Relaxed structures: Fm-3m CoSi2(111) on P63mc GaN(0001)A

3 cells of CoSi2(111) on 4 of GaN(0001)A, with [11-2] along [11-20]; the film is strained by −2.1% and −2.1% in the plane and +1.8% along its normal. The learned potential PET-MAD placed the film on the substrate, for up to three pairs of terminations. DFT then relaxed up to 6 Å on each side of the interface, with the rest of the substrate held and the rest of the film rigid, and the same atoms of each slab alone.

The interface (12 Co, 36 Ga, 36 N and 24 Si atoms), relaxed in r2SCAN+rVV10:
108
Lattice="6.3647 0 0 -3.1824 5.512 0 0 0 50.4" pbc="T T F"
Ga 3.207 3.675 7.285
N 3.183 3.672 9.217
N 1.587 0.918 9.364
N 4.774 0.918 9.363
N -0.002 3.671 9.365
Ga -0.001 1.836 9.758
Ga 3.182 1.805 9.809
Ga -1.565 4.608 9.81
Ga 1.565 4.607 9.807
N 0.001 1.837 11.822
N 3.183 1.847 11.818
N -1.599 4.588 11.818
N 1.6 4.588 11.817
Ga 1.589 0.92 12.39
Ga 4.778 0.92 12.39
Ga 0.001 3.671 12.39
Ga 3.183 3.675 12.414
N 1.591 0.919 14.374
N 4.774 0.919 14.374
N 0 3.675 14.374
N 3.182 3.675 14.374
Ga 0 1.837 15.013
Ga 3.182 1.837 15.013
Ga -1.591 4.593 15.013
Ga 1.591 4.593 15.013
N 0 1.837 16.965
N 3.182 1.837 16.965
N -1.591 4.593 16.965
N 1.591 4.593 16.965
Ga 1.591 0.919 17.604
Ga 4.774 0.919 17.604
Ga 0 3.675 17.604
Ga 3.182 3.675 17.604
N 1.591 0.919 19.556
N 4.774 0.919 19.556
N 0 3.675 19.556
N 3.182 3.675 19.556
Ga 0 1.837 20.195
Ga 3.182 1.837 20.195
Ga -1.591 4.593 20.195
Ga 1.591 4.593 20.195
N 0 1.837 22.148
N 3.182 1.837 22.148
N -1.591 4.593 22.148
N 1.591 4.593 22.148
Ga 1.591 0.919 22.787
Ga 4.774 0.919 22.787
Ga 0 3.675 22.787
Ga 3.182 3.675 22.787
N 1.591 0.919 24.739
N 4.774 0.919 24.739
N 0 3.675 24.739
N 3.182 3.675 24.739
Ga 0 1.837 25.378
Ga 3.182 1.837 25.378
Ga -1.591 4.593 25.378
Ga 1.591 4.593 25.378
N 3.204 1.815 27.348
N 0.006 1.861 27.348
N -1.618 4.581 27.347
N 1.592 4.59 27.31
Ga 1.592 0.915 27.952
Ga 4.808 0.895 27.962
Ga 0.001 3.71 27.961
Ga 3.148 3.652 27.962
N 4.88 0.774 29.936
N 1.592 0.91 29.88
N 3.01 3.647 29.937
N 0.069 3.828 29.935
Ga 3.238 1.703 30.644
Ga 0.085 1.941 30.643
Ga -1.727 4.6 30.644
Si 1.59 4.587 30.616
Si 1.604 0.909 32.625
Si -1.58 2.745 32.596
Co 3.777 0.785 33.026
Co 0.621 2.851 33.028
Co 3.595 4.598 33.029
Si -0.512 0.938 33.97
Si 2.687 2.726 33.969
Si -0.546 4.573 33.969
Si 3.74 0.889 35.434
Si 0.565 2.773 35.432
Si 3.703 4.593 35.435
Co -0.506 0.933 36.226
Co 2.682 2.731 36.224
Co -0.537 4.583 36.224
Si 1.605 0.908 37.08
Si -1.578 2.745 37.087
Si 1.604 4.582 37.062
Si -0.511 0.918 38.551
Si 2.672 2.755 38.551
Si -0.51 4.593 38.551
Co 1.609 0.917 39.367
Co -1.574 2.755 39.367
Co 1.609 4.592 39.367
Si 3.732 0.917 40.182
Si 0.549 2.755 40.182
Si -2.633 4.592 40.182
Si 1.611 0.919 41.663
Si -1.571 2.756 41.663
Si 1.611 4.593 41.663
Co 3.732 0.918 42.494
Co 0.55 2.755 42.494
Co -2.633 4.592 42.494
Si -0.512 0.92 43.147
Si 2.671 2.758 43.147
Si -0.512 4.595 43.147

The strained slab of Fm-3m CoSi2(111) alone (12 Co and 24 Si atoms), relaxed in r2SCAN+rVV10:
36
Lattice="6.3647 0 0 -3.1824 5.512 0 0 0 24" pbc="T T F"
Si 1.603 0.89 6.573
Si 4.785 2.728 6.573
Si 1.603 4.565 6.573
Co 3.726 0.893 7.305
Co 0.543 2.73 7.305
Co 3.726 4.568 7.305
Si -0.516 0.895 8.136
Si 2.666 2.732 8.136
Si -0.516 4.569 8.136
Si 3.727 0.895 9.607
Si 0.544 2.732 9.607
Si -2.638 4.57 9.607
Co 5.847 0.892 10.44
Co 2.664 2.729 10.44
Co -0.518 4.566 10.44
Si 1.601 0.888 11.25
Si 4.783 2.725 11.25
Si 1.601 4.562 11.25
Si -0.514 0.898 12.738
Si 2.668 2.736 12.738
Si -0.514 4.573 12.738
Co 1.605 0.898 13.554
Co -1.577 2.735 13.554
Co 1.605 4.572 13.554
Si 3.729 0.898 14.369
Si 0.546 2.736 14.369
Si -2.636 4.573 14.369
Si 1.608 0.899 15.85
Si -1.575 2.737 15.85
Si 1.608 4.574 15.85
Co 3.729 0.898 16.681
Co 0.546 2.736 16.681
Co -2.636 4.573 16.681
Si -0.515 0.901 17.334
Si 2.667 2.739 17.334
Si -0.515 4.576 17.334

The interface (12 Co, 36 Ga, 36 N and 24 Si atoms), relaxed in r2SCAN+rVV10:
108
Lattice="6.3647 0 0 -3.1824 5.512 0 0 0 48" pbc="T T F"
N 1.593 0.886 6.782
N -0.026 3.689 6.784
N 3.21 3.69 6.782
Ga -1.589 4.594 7.327
Ga 0.217 1.96 7.389
Ga 2.969 1.961 7.388
Ga 1.592 4.343 7.389
N -0.011 1.831 9.322
N 3.195 1.831 9.322
N -1.59 4.594 9.346
N 1.592 4.606 9.321
Ga 1.593 0.893 9.957
Ga 4.774 0.918 9.955
Ga -0.022 3.688 9.956
Ga 3.207 3.688 9.956
N 1.591 0.919 11.905
N 4.774 0.919 11.905
N 0 3.675 11.905
N 3.182 3.675 11.905
Ga 0 1.837 12.544
Ga 3.182 1.837 12.544
Ga -1.591 4.593 12.544
Ga 1.591 4.593 12.544
N 0 1.837 14.496
N 3.182 1.837 14.496
N -1.591 4.593 14.496
N 1.591 4.593 14.496
Ga 1.591 0.919 15.136
Ga 4.774 0.919 15.136
Ga 0 3.675 15.136
Ga 3.182 3.675 15.136
N 1.591 0.919 17.088
N 4.774 0.919 17.088
N 0 3.675 17.088
N 3.182 3.675 17.088
Ga 0 1.837 17.727
Ga 3.182 1.837 17.727
Ga -1.591 4.593 17.727
Ga 1.591 4.593 17.727
N 0 1.837 19.679
N 3.182 1.837 19.679
N -1.591 4.593 19.679
N 1.591 4.593 19.679
Ga 1.591 0.919 20.318
Ga 4.774 0.919 20.318
Ga 0 3.675 20.318
Ga 3.182 3.675 20.318
N 1.591 0.919 22.271
N 4.774 0.919 22.271
N 0 3.675 22.271
N 3.182 3.675 22.271
Ga 0 1.837 22.91
Ga 3.182 1.837 22.91
Ga -1.591 4.593 22.91
Ga 1.591 4.593 22.91
N -1.621 4.583 24.848
N 0.014 1.845 24.879
N 3.184 1.826 24.856
N 1.604 4.593 24.855
Ga 1.613 0.892 25.492
Ga 4.773 0.916 25.486
Ga 3.172 3.647 25.525
Ga -0.011 3.716 25.46
N 4.808 0.927 27.43
N -0.026 3.769 27.389
N 1.629 0.862 27.457
N 3.151 3.602 27.489
Ga 0.056 1.903 27.851
Ga 1.591 4.601 28.122
Ga 3.223 1.76 28.223
Ga -1.655 4.543 28.189
N 0.262 2.21 29.711
Si -1.344 2.736 30.373
Si 1.442 1.124 30.49
Si 1.671 4.799 30.552
Co 3.621 1.177 31.062
Co -2.437 4.622 31.09
Co 0.587 2.989 31.504
Si -0.52 1.012 32.115
Si 2.702 2.961 32.135
Si -0.435 4.824 32.141
Si 3.747 1.116 33.557
Si -2.57 4.747 33.555
Si 0.584 2.942 33.709
Co -0.499 1.048 34.37
Co 2.731 2.938 34.406
Co -0.478 4.807 34.409
Si 1.63 1.102 35.237
Si -1.524 2.925 35.234
Si 1.64 4.753 35.248
Si -0.478 1.092 36.715
Si 2.705 2.929 36.715
Si -0.478 4.767 36.715
Co 1.641 1.091 37.531
Co -1.541 2.929 37.531
Co 1.641 4.766 37.531
Si 3.764 1.092 38.346
Si 0.582 2.929 38.346
Si -2.6 4.766 38.346
Si 1.644 1.093 39.827
Si -1.539 2.93 39.827
Si 1.644 4.768 39.827
Co 3.765 1.092 40.658
Co 0.582 2.929 40.658
Co -2.6 4.767 40.658
Si -0.479 1.095 41.311
Si 2.703 2.932 41.311
Si -0.479 4.769 41.311
